Relaxed structures: Fm-3m LaS(100) on F-43m CdS(100)

2 cells of LaS(100) on 2 of CdS(100), with [010] along [001]; the film is strained by −0.1% and −0.1% in the plane and +0.2% along its normal. The learned potential PET-MAD placed the film on the substrate, for up to three pairs of terminations. DFT then relaxed up to 6 Å on each side of the interface, with the rest of the substrate held and the rest of the film rigid, and the same atoms of each slab alone.

The interface (16 Cd, 8 La and 24 S atoms), relaxed in r2SCAN+rVV10:
48
Lattice="4.1451 4.1451 0 -4.1451 4.1451 0 0 0 46.08" pbc="T T F"
Cd 0.002 8.282 6.709
S -1.817 4.143 6.91
S 1.823 4.144 6.913
Cd -2.072 2.071 8.403
Cd -2.072 6.214 8.4
S 0.001 2.061 9.885
S 0 6.23 9.885
Cd 0 0 11.335
Cd 0 4.145 11.335
S -2.072 4.145 12.801
S 2.072 4.145 12.801
Cd -2.072 2.072 14.266
Cd 2.073 2.073 14.266
S 0 2.072 15.732
S 0 6.218 15.732
Cd 0 0 17.197
Cd 0 4.145 17.197
S -2.072 4.145 18.663
S 2.072 4.145 18.663
Cd -2.072 2.072 20.128
Cd 2.072 2.072 20.128
S 0 2.072 21.594
S 0 6.218 21.594
Cd 0 0 23.059
Cd 0 4.145 23.059
S -2.057 4.142 24.537
S 2.057 4.142 24.538
Cd -2.072 6.214 25.98
Cd 2.073 6.216 25.98
S 0 1.787 27.474
S 0 6.497 27.475
Cd 0.01 4.142 28.031
S -2.041 4.142 30.427
S 2.023 4.142 30.423
La -0.01 1.998 30.495
La -0.01 6.285 30.496
S -0.01 2.072 33.396
La -2.079 4.141 33.414
La 2.058 4.141 33.412
S -0.01 6.211 33.396
La -0.009 2.069 36.33
S -2.083 4.141 36.321
S 2.062 4.141 36.321
La -0.009 6.214 36.33
La -2.084 4.143 39.129
La 2.061 4.143 39.129
S -0.01 2.07 39.376
S -0.01 6.215 39.376

The strained slab of Fm-3m LaS(100) alone (8 La and 8 S atoms), relaxed in r2SCAN+rVV10:
16
Lattice="4.1451 4.1451 0 -4.1451 4.1451 0 0 0 22.4" pbc="T T F"
S -2.081 4.142 6.704
S 2.065 4.142 6.704
La -0.008 2.069 6.952
La -0.008 6.214 6.952
La -2.079 4.14 9.735
La 2.065 4.14 9.735
S -0.007 2.067 9.754
S -0.007 6.213 9.754
La -0.005 2.065 12.662
S -2.079 4.138 12.653
S 2.066 4.138 12.653
La -0.005 6.21 12.662
La -2.08 4.14 15.46
La 2.066 4.14 15.46
S -0.006 2.067 15.708
S -0.006 6.212 15.708
